Relaxed structures from a DFT study of B on C's site next to interstitial O in SiC (P63mc)

They can include metastable forms and reference structures, such as a clean host or a free molecule. Learned potentials proposed many of the starting structures, and made any amorphous part.

A periodic cell (BC199OSi200, charge -1), relaxed in HSE06:
401
Lattice="15.3642 0 0 -7.6821 13.3058 0 0 0 20.1129" pbc="T T T"
Si 12.289 -0.001 0
Si 1.533 2.66 -0.001
Si 13.824 2.661 0.001
Si -0.002 5.323 0
Si -1.536 7.984 0
Si 1.536 7.984 0.001
Si -3.074 10.643 0
Si 0 10.645 0.001
Si 3.072 10.644 0
Si 6.143 10.643 0
Si 9.217 10.642 0.001
Si -4.612 13.304 -0.001
Si 7.679 13.304 0.002
C 7.673 2.65 1.869
C 1.528 2.657 1.883
C 4.599 2.655 1.874
C 10.749 2.657 1.877
C 13.821 2.66 1.885
C -3.073 5.324 1.875
C -0.005 5.322 1.885
C 3.063 5.32 1.878
C 6.131 5.32 1.869
C 9.211 5.318 1.881
C -4.607 7.983 1.875
C -1.537 7.983 1.885
C 1.534 7.982 1.886
C 4.605 7.98 1.884
C 7.675 7.981 1.877
C -3.076 10.64 1.885
C -0.002 10.643 1.886
C 3.07 10.643 1.886
C 6.141 10.642 1.885
C 9.214 10.64 1.885
C -4.617 13.301 1.883
C -1.543 13.299 1.878
C 1.532 13.304 1.884
C 4.604 13.304 1.885
C 7.677 13.303 1.887
Si -0.009 1.772 2.516
Si 3.064 1.769 2.511
Si 6.133 1.767 2.504
Si 9.211 1.775 2.512
Si 12.284 1.773 2.516
Si -1.543 4.435 2.516
Si 1.529 4.432 2.511
Si 4.596 4.428 2.505
Si 7.66 4.423 2.496
Si 10.759 4.432 2.504
Si -3.075 7.095 2.512
Si -0.003 7.095 2.516
Si 3.069 7.093 2.514
Si 6.142 7.09 2.512
Si 9.217 7.101 2.504
Si -4.613 9.752 2.516
Si -1.539 9.756 2.516
Si 1.534 9.756 2.517
Si 4.606 9.754 2.515
Si 7.677 9.752 2.516
Si -6.152 12.413 2.516
Si -3.08 12.414 2.511
Si -0.005 12.418 2.514
Si 3.068 12.418 2.515
Si 6.14 12.415 2.515
C -0.014 1.77 4.408
C 3.054 1.763 4.401
C 6.118 1.755 4.388
C 9.207 1.774 4.404
C 12.281 1.771 4.405
C -1.543 4.436 4.408
C 1.523 4.428 4.399
C 4.579 4.421 4.388
C 7.634 4.407 4.365
C 10.77 4.433 4.379
C -3.068 7.099 4.405
C -0.002 7.095 4.409
C 3.067 7.091 4.405
C 6.14 7.086 4.404
C 9.224 7.111 4.379
C -4.612 9.752 4.408
C -1.539 9.757 4.409
C 1.533 9.756 4.408
C 4.604 9.752 4.406
C 7.675 9.75 4.405
C -6.157 12.409 4.408
C -3.086 12.411 4.399
C -0.008 12.417 4.405
C 3.066 12.417 4.406
C 6.137 12.414 4.405
Si 9.211 0.002 5.029
Si 12.284 -0.001 5.028
Si 4.589 2.65 5.02
Si 7.65 2.642 5.016
Si 1.522 2.654 5.026
Si 10.744 2.67 5.032
Si 13.813 2.661 5.032
Si -0.005 5.318 5.026
Si 3.055 5.313 5.024
Si 6.113 5.304 5.016
Si 9.192 5.307 4.961
Si 12.285 5.33 5.031
Si -4.605 7.974 5.031
Si -1.535 7.984 5.034
Si 1.535 7.981 5.031
Si 4.607 7.976 5.029
Si 7.684 7.97 5.032
Si -3.079 10.643 5.026
Si -0.003 10.645 5.031
Si 3.07 10.643 5.029
Si 6.141 10.639 5.028
Si 9.211 10.632 5.032
Si -4.622 13.297 5.026
Si -1.553 13.295 5.024
Si 7.672 13.3 5.029
B 8.886 5.131 6.821
C 7.569 2.526 6.886
C 4.57 2.639 6.907
C 10.753 2.641 6.915
C 1.517 2.652 6.912
C 13.808 2.667 6.921
C -3.004 5.345 6.923
C 0.016 5.316 6.91
C 3.019 5.313 6.908
C 5.972 5.292 6.886
C -4.556 8.032 6.923
C -1.52 7.993 6.926
C 1.538 7.984 6.917
C 4.597 7.982 6.915
C 7.663 7.992 6.915
C 0.001 10.646 6.917
C 3.071 10.644 6.914
C 6.137 10.646 6.913
C 9.214 10.625 6.921
C -3.07 10.661 6.91
C -4.627 13.294 6.912
C -1.571 13.264 6.908
C 1.529 13.296 6.915
C 4.606 13.298 6.913
C 7.672 13.3 6.915
Si 7.637 0.824 7.539
Si 1.525 0.881 7.541
Si 4.592 0.871 7.539
Si 10.756 0.882 7.542
Si 13.818 0.889 7.543
Si 9.098 3.372 7.507
Si -0.01 3.544 7.545
Si 3.05 3.541 7.539
Si 6.107 3.526 7.528
Si 1.527 6.208 7.546
Si 4.532 6.202 7.539
Si 7.469 6.194 7.507
Si 0.013 8.878 7.548
Si 3.073 8.873 7.543
Si 6.142 8.875 7.542
Si -4.618 11.525 7.545
Si -1.542 11.525 7.546
Si 1.539 11.531 7.543
Si 4.608 11.531 7.543
Si 7.679 11.523 7.543
Si 12.267 3.567 7.562
Si -1.473 6.212 7.552
Si 9.223 8.84 7.562
Si -3.039 8.924 7.552
O 9.745 5.628 7.843
Si 11.111 6.415 7.755
C 1.536 0.887 9.435
C 4.608 0.886 9.434
C 7.68 0.882 9.433
C 10.762 0.889 9.435
C 13.829 0.891 9.437
C 3.071 3.548 9.434
C 6.144 3.547 9.425
C 9.216 3.52 9.41
C 0.005 3.551 9.439
C -1.475 6.22 9.448
C 1.554 6.214 9.439
C 4.603 6.21 9.433
C 7.656 6.221 9.411
C -3.033 8.918 9.448
C 0.019 8.881 9.44
C 3.081 8.876 9.436
C 6.15 8.876 9.435
C -4.604 11.535 9.439
C -1.524 11.545 9.439
C 1.545 11.536 9.436
C 4.614 11.535 9.436
C 7.686 11.531 9.437
C 12.297 3.573 9.456
C 9.242 8.863 9.456
C 10.97 6.333 9.626
Si 9.301 5.37 9.871
Si 4.613 2.664 10.049
Si 7.689 2.667 10.047
Si 10.749 2.671 10.05
Si 6.154 5.326 10.047
Si 7.688 7.973 10.05
Si 0.001 0.001 10.056
Si 3.074 0.003 10.057
Si 6.15 0.009 10.059
Si 9.222 0.007 10.052
Si 12.293 0.003 10.056
Si -1.535 2.667 10.06
Si 1.539 2.661 10.057
Si -2.981 5.337 10.14
Si 0.033 5.324 10.068
Si 3.082 5.322 10.059
Si -1.513 7.997 10.065
Si 1.549 7.988 10.059
Si 4.616 7.983 10.052
Si -4.55 8.056 10.14
Si -6.14 10.643 10.06
Si 3.079 10.648 10.056
Si 6.149 10.644 10.056
Si -3.055 10.673 10.068
Si 0.01 10.654 10.059
C 0.004 0.002 11.943
C 3.077 0.004 11.945
C 6.151 0.008 11.946
C 9.224 0.005 11.941
C 12.297 0.004 11.944
C -1.527 2.663 11.949
C 1.542 2.662 11.945
C 4.614 2.664 11.939
C 7.687 2.666 11.937
C 10.763 2.666 11.941
C 3.082 5.323 11.946
C 6.152 5.324 11.937
C 9.244 5.337 11.873
C 1.545 7.987 11.946
C 4.616 7.986 11.941
C 7.69 7.988 11.941
C 3.079 10.648 11.944
C 6.151 10.647 11.944
C -6.139 10.653 11.949
C 0.007 10.651 11.946
C -3.028 5.317 12.003
C 0.018 5.322 11.955
C -4.591 8.025 12.003
C -1.524 7.991 11.952
C -3.065 10.66 11.955
Si 7.713 4.453 12.534
Si 0.006 1.774 12.573
Si 3.079 1.778 12.57
Si 6.154 1.784 12.568
Si 9.224 1.783 12.564
Si 12.295 1.78 12.57
Si -1.511 4.429 12.602
Si 1.55 4.436 12.577
Si 4.622 4.438 12.568
Si 10.757 4.449 12.553
Si -3.058 7.105 12.593
Si 0.011 7.098 12.577
Si 3.082 7.098 12.57
Si 6.156 7.097 12.564
Si 9.231 7.092 12.553
Si -4.602 9.783 12.602
Si -1.529 9.766 12.577
Si 1.543 9.762 12.572
Si 4.616 9.759 12.569
Si 7.689 9.758 12.57
Si -6.143 12.424 12.573
Si -3.066 12.431 12.577
Si 0.006 12.427 12.57
Si 3.077 12.424 12.569
Si 6.149 12.421 12.571
C 7.694 4.442 14.444
C 0.005 1.774 14.466
C 3.078 1.777 14.463
C 6.151 1.779 14.461
C 9.224 1.777 14.459
C 12.297 1.777 14.464
C -1.52 4.432 14.486
C 1.545 4.436 14.468
C 4.616 4.437 14.461
C 10.76 4.44 14.457
C -3.063 7.102 14.48
C 0.007 7.098 14.469
C 3.079 7.098 14.463
C 6.151 7.1 14.459
C 9.225 7.099 14.457
C -4.604 9.774 14.486
C -1.532 9.763 14.469
C 1.541 9.76 14.465
C 4.614 9.76 14.462
C 7.688 9.761 14.464
C -6.143 12.423 14.466
C -3.068 12.426 14.468
C 0.004 12.423 14.463
C 3.077 12.421 14.462
C 6.149 12.421 14.464
Si 0.003 0.002 15.086
Si 3.076 0.004 15.086
Si 6.151 0.007 15.083
Si 9.223 0.005 15.081
Si 12.295 0.003 15.083
Si -1.53 2.659 15.092
Si 1.541 2.662 15.086
Si 4.615 2.664 15.082
Si 7.689 2.67 15.073
Si 10.759 2.667 15.078
Si -3.067 5.323 15.084
Si 0.011 5.323 15.093
Si 3.081 5.324 15.083
Si 6.157 5.324 15.073
Si 9.225 5.326 15.076
Si -4.606 7.989 15.084
Si -1.529 7.988 15.091
Si 1.543 7.986 15.085
Si 4.616 7.985 15.081
Si 7.689 7.984 15.078
Si 0.005 10.649 15.085
Si 3.078 10.648 15.083
Si 6.15 10.646 15.083
Si -6.144 10.651 15.092
Si -3.067 10.654 15.093
C 0 0 16.973
C 3.073 0.001 16.972
C 6.148 0.002 16.969
C 9.221 0.002 16.967
C 12.293 0.001 16.97
C -1.534 2.659 16.976
C 1.537 2.661 16.972
C 4.61 2.662 16.968
C 7.685 2.664 16.962
C 10.757 2.663 16.967
C -3.07 5.323 16.971
C 0.005 5.324 16.976
C 3.075 5.323 16.969
C 6.149 5.323 16.962
C 9.221 5.324 16.965
C -4.608 7.986 16.971
C -1.531 7.987 16.975
C 1.54 7.985 16.971
C 4.612 7.985 16.967
C 7.685 7.985 16.967
C -6.146 10.648 16.976
C -3.069 10.648 16.976
C 0.003 10.647 16.971
C 3.075 10.646 16.97
C 6.147 10.646 16.97
Si 1.537 0.887 17.6
Si 4.61 0.888 17.597
Si 7.684 0.89 17.593
Si 10.756 0.889 17.596
Si 13.828 0.887 17.602
Si 0.001 3.549 17.602
Si 3.074 3.549 17.597
Si 6.148 3.549 17.592
Si 12.292 3.549 17.599
Si 9.22 3.55 17.594
Si -1.534 6.211 17.599
Si 1.54 6.211 17.601
Si 4.612 6.21 17.593
Si 7.685 6.21 17.594
Si 10.756 6.21 17.597
Si -3.07 8.872 17.599
Si 0.004 8.873 17.601
Si 3.076 8.872 17.599
Si 6.148 8.871 17.596
Si 9.219 8.871 17.599
Si -4.608 11.533 17.602
Si -1.533 11.534 17.601
Si 1.539 11.534 17.599
Si 4.611 11.533 17.599
Si 7.682 11.533 17.602
C 1.534 0.886 19.491
C 4.607 0.884 19.487
C 7.681 0.884 19.483
C 10.754 0.886 19.487
C 13.826 0.886 19.493
C -0.002 3.548 19.492
C 3.069 3.548 19.487
C 6.143 3.547 19.483
C 9.216 3.547 19.484
C 12.289 3.548 19.489
C -1.536 6.211 19.489
C 1.535 6.21 19.491
C 4.606 6.21 19.483
C 7.68 6.208 19.484
C 10.753 6.208 19.487
C -3.072 8.87 19.489
C 0.001 8.871 19.492
C 3.072 8.871 19.49
C 6.144 8.87 19.487
C 9.217 8.869 19.489
C -4.611 11.53 19.492
C -1.536 11.53 19.491
C 1.536 11.531 19.49
C 4.608 11.531 19.491
C 7.68 11.531 19.493
Si 9.217 0 20.111
Si 4.606 2.659 20.106
Si 7.679 2.657 20.103
Si 10.751 2.66 20.109
Si -3.073 5.324 20.108
Si 3.07 5.322 20.108
Si 6.141 5.322 20.103
Si 9.215 5.321 20.11
Si -4.609 7.983 20.108
Si 4.608 7.982 20.111
Si 7.679 7.981 20.109
Si -1.538 13.304 20.108

A periodic cell (BC199OSi200, charge +2, net moment 1 μB), relaxed in DD-r2SCAN (15.1% exact exchange):
401
Lattice="15.3472 0 0 -7.6736 13.2911 0 0 0 20.0951" pbc="T T T"
Si 4.603 2.659 0.001
Si 7.686 2.672 0.006
Si -1.541 13.274 0.006
O 2.106 12.962 1.396
C 0.021 0.005 1.876
C 3.044 0.009 1.881
C 6.047 0.017 1.894
C 12.357 0.001 1.861
C 1.526 2.664 1.882
C 4.584 2.67 1.888
C 7.613 2.729 1.894
C 10.739 2.663 1.883
C 13.806 2.658 1.88
C -3.065 5.321 1.879
C -0.003 5.318 1.881
C 3.06 5.321 1.882
C 6.119 5.335 1.881
C 9.204 5.321 1.888
C -4.604 7.975 1.884
C -1.537 7.968 1.879
C 1.531 7.98 1.88
C 4.61 7.954 1.876
C 7.675 7.973 1.883
C -6.137 10.633 1.883
C -3.076 10.635 1.888
C -0.006 10.634 1.883
C 3.109 10.564 1.861
C 6.151 10.626 1.879
B 8.836 0.215 2.139
Si 0 1.776 2.513
Si 3.051 1.78 2.518
Si 6.095 1.798 2.539
Si 12.285 1.775 2.523
Si -1.533 4.433 2.513
Si 1.528 4.434 2.513
Si 4.588 4.443 2.518
Si 7.639 4.496 2.528
Si 10.753 4.464 2.518
Si -3.074 7.091 2.516
Si -0.001 7.086 2.513
Si 3.066 7.087 2.513
Si 6.138 7.093 2.515
Si 9.208 7.097 2.517
Si -4.612 9.742 2.517
Si -1.559 9.722 2.518
Si 1.536 9.739 2.523
Si 4.641 9.697 2.51
Si 7.683 9.741 2.513
Si 3.334 12.252 2.491
Si -6.143 12.404 2.515
Si -3.143 12.402 2.528
Si 6.2 12.398 2.51
Si 9.156 2.074 2.649
Si -0.288 12.299 2.649
C 3.042 12.421 4.328
C -0.007 1.774 4.402
C 3.059 1.776 4.406
C 6.126 1.78 4.422
C 12.268 1.78 4.404
C -1.54 4.434 4.402
C 1.528 4.434 4.402
C 4.596 4.438 4.406
C 7.659 4.449 4.412
C 10.739 4.44 4.405
C -3.074 7.091 4.403
C -0.005 7.091 4.402
C 3.064 7.094 4.402
C 6.132 7.097 4.404
C 9.204 7.093 4.404
C -4.61 9.748 4.404
C -1.545 9.746 4.405
C 7.67 9.749 4.401
C 1.523 9.751 4.404
C 4.599 9.751 4.397
C -6.15 12.407 4.404
C -3.093 12.408 4.412
C 6.133 12.407 4.397
C 9.189 1.828 4.476
C -0.058 12.394 4.476
Si 3.048 0.007 5.037
Si 9.183 0.014 5.024
Si 12.278 0.014 5.016
Si 15.343 0.005 5.03
Si -1.534 2.666 5.029
Si 1.526 2.664 5.029
Si 4.583 2.67 5.038
Si -3.068 5.324 5.031
Si -0.004 5.319 5.028
Si 3.06 5.321 5.029
Si 6.122 5.331 5.037
Si 9.202 5.329 5.036
Si -1.54 7.97 5.031
Si 1.529 7.97 5.029
Si 4.598 7.976 5.03
Si 7.669 7.979 5.029
Si 10.738 7.977 5.031
Si -3.083 10.632 5.036
Si 3.058 10.625 5.016
Si 6.138 10.633 5.027
Si 9.202 10.635 5.029
Si 6.089 0.017 5.071
Si 7.634 2.693 5.071
Si 10.759 2.685 5.063
Si -0.016 10.606 5.063
C 3.06 0.004 6.915
C 6.121 0.008 6.933
C 9.203 0.003 6.896
C 12.265 0 6.893
C 15.34 0.002 6.908
C 1.527 2.662 6.91
C 4.593 2.664 6.917
C 7.658 2.67 6.933
C 10.742 2.667 6.926
C 13.807 2.661 6.908
C -0.005 5.32 6.908
C 3.063 5.321 6.91
C 6.13 5.323 6.915
C 9.203 5.32 6.913
C 12.274 5.32 6.911
C -1.539 7.977 6.911
C 1.529 7.978 6.908
C 4.599 7.98 6.908
C 7.669 7.978 6.909
C 10.739 7.977 6.91
C -3.075 10.635 6.913
C -0.008 10.63 6.926
C 3.063 10.644 6.893
C 6.134 10.635 6.905
C 9.204 10.635 6.909
Si 1.526 0.891 7.543
Si 7.663 0.892 7.547
Si 10.739 0.89 7.54
Si 13.807 0.889 7.534
Si -0.004 3.548 7.54
Si 3.059 3.55 7.544
Si 12.28 3.552 7.549
Si -1.538 6.204 7.542
Si 1.53 6.204 7.54
Si 4.596 6.208 7.543
Si 7.667 6.208 7.543
Si 10.74 6.207 7.543
Si -3.075 8.862 7.543
Si -0.005 8.855 7.549
Si 3.065 8.864 7.534
Si 6.135 8.863 7.538
Si 9.204 8.863 7.541
Si -4.612 11.522 7.543
Si 1.53 11.52 7.54
Si 4.602 11.52 7.533
Si 7.67 11.521 7.538
Si 4.587 0.895 7.556
Si 6.122 3.555 7.556
Si 9.202 3.554 7.552
Si -1.546 11.519 7.552
C 1.531 0.888 9.429
C 4.598 0.89 9.437
C 7.672 0.887 9.43
C 10.74 0.887 9.424
C 13.807 0.887 9.421
C -0.003 3.546 9.427
C 3.065 3.547 9.43
C 6.132 3.548 9.437
C 9.205 3.547 9.433
C 12.277 3.547 9.431
C -1.537 6.204 9.427
C 1.532 6.204 9.427
C 4.6 6.205 9.429
C 7.67 6.204 9.429
C 10.741 6.204 9.429
C -3.072 8.862 9.429
C -0.003 8.86 9.431
C 3.066 8.865 9.421
C 6.137 8.862 9.424
C 9.206 8.862 9.427
C -4.607 11.521 9.429
C -1.539 11.52 9.433
C 1.533 11.522 9.424
C 4.601 11.521 9.419
C 7.672 11.52 9.424
Si 9.207 0.001 10.049
Si 12.276 0 10.045
Si 15.345 0.001 10.046
Si -1.536 2.659 10.048
Si 10.741 2.66 10.049
Si -0.002 5.318 10.049
Si 1.533 7.975 10.048
Si 4.602 7.977 10.046
Si 7.672 7.976 10.049
Si -0.003 10.633 10.049
Si 3.069 10.634 10.045
Si 6.138 10.633 10.044
Si 9.206 10.634 10.049
Si 3.064 0.001 10.053
Si 6.134 0.002 10.053
Si 1.531 2.66 10.051
Si 4.598 2.662 10.057
Si 7.67 2.661 10.053
Si -3.071 5.319 10.051
Si 3.066 5.319 10.051
Si 6.135 5.32 10.053
Si 9.205 5.32 10.052
Si -1.538 7.974 10.051
Si 10.74 7.976 10.05
Si -3.074 10.634 10.052
C 0.001 0 11.928
C 3.07 0 11.935
C 6.139 0.001 11.935
C 9.209 0 11.931
C 12.279 -0.001 11.927
C -1.533 2.658 11.929
C 1.535 2.658 11.933
C 4.604 2.659 11.938
C 7.673 2.657 11.935
C 10.743 2.658 11.931
C -3.069 5.317 11.931
C 0 5.316 11.931
C 3.07 5.316 11.933
C 6.139 5.316 11.935
C 9.207 5.317 11.933
C -4.604 7.975 11.932
C -1.535 7.974 11.931
C 1.536 7.974 11.929
C 4.605 7.973 11.928
C 7.674 7.974 11.931
C -6.138 10.633 11.931
C -3.07 10.633 11.933
C 0 10.633 11.931
C 3.071 10.632 11.927
C 6.141 10.632 11.925
Si 0.002 1.772 12.557
Si 3.069 1.772 12.562
Si 6.139 1.772 12.562
Si 9.209 1.772 12.557
Si 12.281 1.772 12.553
Si -1.534 4.43 12.557
Si 1.535 4.43 12.559
Si 4.604 4.431 12.562
Si 7.674 4.43 12.561
Si 10.744 4.433 12.555
Si -3.069 7.089 12.559
Si 0 7.088 12.557
Si 3.071 7.088 12.557
Si 6.14 7.088 12.558
Si 9.209 7.089 12.559
Si -4.604 9.746 12.559
Si -1.536 9.745 12.555
Si 1.536 9.744 12.553
Si 4.608 9.744 12.551
Si 7.676 9.746 12.556
Si -6.138 12.404 12.558
Si -3.069 12.405 12.561
Si 0.001 12.405 12.557
Si 3.072 12.404 12.552
Si 6.143 12.403 12.551
C 0.004 1.77 14.448
C 12.283 1.771 14.443
C -1.532 4.43 14.447
C 1.537 4.429 14.449
C 10.746 4.433 14.444
C -3.067 7.087 14.449
C 0.002 7.087 14.447
C 3.073 7.086 14.448
C 6.144 7.084 14.448
C 9.212 7.087 14.45
C -4.601 9.745 14.45
C -1.535 9.743 14.444
C 1.538 9.743 14.443
C 4.614 9.741 14.439
C 7.68 9.743 14.447
C -6.132 12.403 14.448
C 3.076 12.401 14.445
C 6.149 12.4 14.439
C 3.073 1.771 14.452
C 6.143 1.77 14.454
C 9.213 1.769 14.45
C 4.607 4.428 14.452
C 7.678 4.426 14.454
C -3.063 12.404 14.454
C 0.005 12.403 14.45
Si 3.081 10.623 15.047
Si 4.618 13.286 15.047
Si 3.074 -0.001 15.068
Si 6.144 -0.001 15.068
Si -1.529 2.658 15.062
Si 1.538 2.658 15.067
Si 4.606 2.657 15.07
Si 7.677 2.654 15.068
Si 10.75 2.664 15.051
Si -3.066 5.316 15.065
Si 0.003 5.315 15.066
Si 3.072 5.314 15.067
Si 6.142 5.313 15.068
Si 9.212 5.316 15.067
Si -4.601 7.973 15.068
Si -1.533 7.972 15.065
Si 1.537 7.97 15.062
Si 4.61 7.969 15.062
Si 7.678 7.972 15.067
Si -6.134 10.631 15.067
Si -3.067 10.63 15.067
Si -0.002 10.624 15.051
Si 6.147 10.628 15.06
Si -7.666 13.289 15.062
Si 1.542 13.287 15.057
C -1.528 2.658 16.949
C 10.752 2.668 16.935
C 1.538 7.969 16.949
C 4.614 7.965 16.948
C -0.004 10.62 16.935
C 3.088 10.615 16.93
C 6.149 10.627 16.947
C -7.66 13.287 16.948
C 4.629 13.284 16.93
C 7.681 2.65 16.965
C 1.54 2.657 16.953
C 4.61 2.655 16.957
C -3.065 5.316 16.953
C 0.003 5.315 16.952
C 3.073 5.313 16.953
C 6.146 5.309 16.956
C 9.213 5.313 16.955
C -4.6 7.972 16.955
C -1.532 7.971 16.953
C 7.68 7.97 16.953
C -6.132 10.63 16.953
C -3.064 10.63 16.955
C -4.594 13.289 16.956
C -1.524 13.288 16.965
C 1.553 13.281 16.963
Si 10.791 0.903 17.517
Si 1.544 11.469 17.517
Si 1.544 0.886 17.576
Si 4.608 0.886 17.582
Si 7.681 0.882 17.569
Si 13.834 0.887 17.565
Si 0.006 3.544 17.578
Si 3.073 3.542 17.58
Si 6.141 3.541 17.582
Si 9.216 3.545 17.575
Si 12.288 3.547 17.573
Si -1.53 6.2 17.577
Si 1.538 6.197 17.578
Si 4.609 6.194 17.576
Si 7.678 6.199 17.58
Si 10.748 6.202 17.579
Si 3.08 8.842 17.565
Si -3.066 8.857 17.579
Si 0.002 8.851 17.573
Si 6.146 8.854 17.575
Si 9.213 8.858 17.58
Si -4.599 11.517 17.58
Si -1.531 11.512 17.575
Si 4.618 11.511 17.559
Si 7.683 11.516 17.575
C 10.809 0.903 19.402
C 1.553 11.453 19.402
C 1.548 0.888 19.468
C 4.619 0.885 19.477
C 7.72 0.859 19.532
C 13.84 0.889 19.458
C 0.003 3.545 19.471
C 3.073 3.542 19.473
C 6.147 3.532 19.477
C 9.214 3.542 19.474
C 12.281 3.543 19.472
C -1.532 6.201 19.47
C 1.536 6.2 19.471
C 4.609 6.19 19.468
C 7.677 6.198 19.474
C 10.746 6.201 19.474
C 3.081 8.836 19.458
C -3.067 8.859 19.474
C 0.003 8.859 19.472
C 6.145 8.854 19.469
C 9.212 8.858 19.473
C -4.599 11.519 19.474
C -1.53 11.515 19.474
C 4.617 11.512 19.459
C 7.682 11.517 19.469
Si 1.639 13.231 19.75
Si 3.073 -0.001 20.09
Si -1.527 2.66 20.088
Si 1.537 2.659 20.091
Si 10.746 2.666 20.077
Si -3.066 5.319 20.088
Si 0.002 5.315 20.091
Si 3.07 5.314 20.091
Si 6.141 5.314 20.09
Si 9.211 5.322 20.093
Si -4.602 7.974 20.092
Si -1.535 7.97 20.088
Si 1.537 7.967 20.088
Si 4.616 7.957 20.085
Si 7.679 7.971 20.092
Si -6.133 10.63 20.092
Si -3.073 10.628 20.093
Si -0.005 10.626 20.077
Si 3.101 10.59 20.057
Si 6.156 10.623 20.086
Si -7.653 13.289 20.085
Si 4.657 13.285 20.057
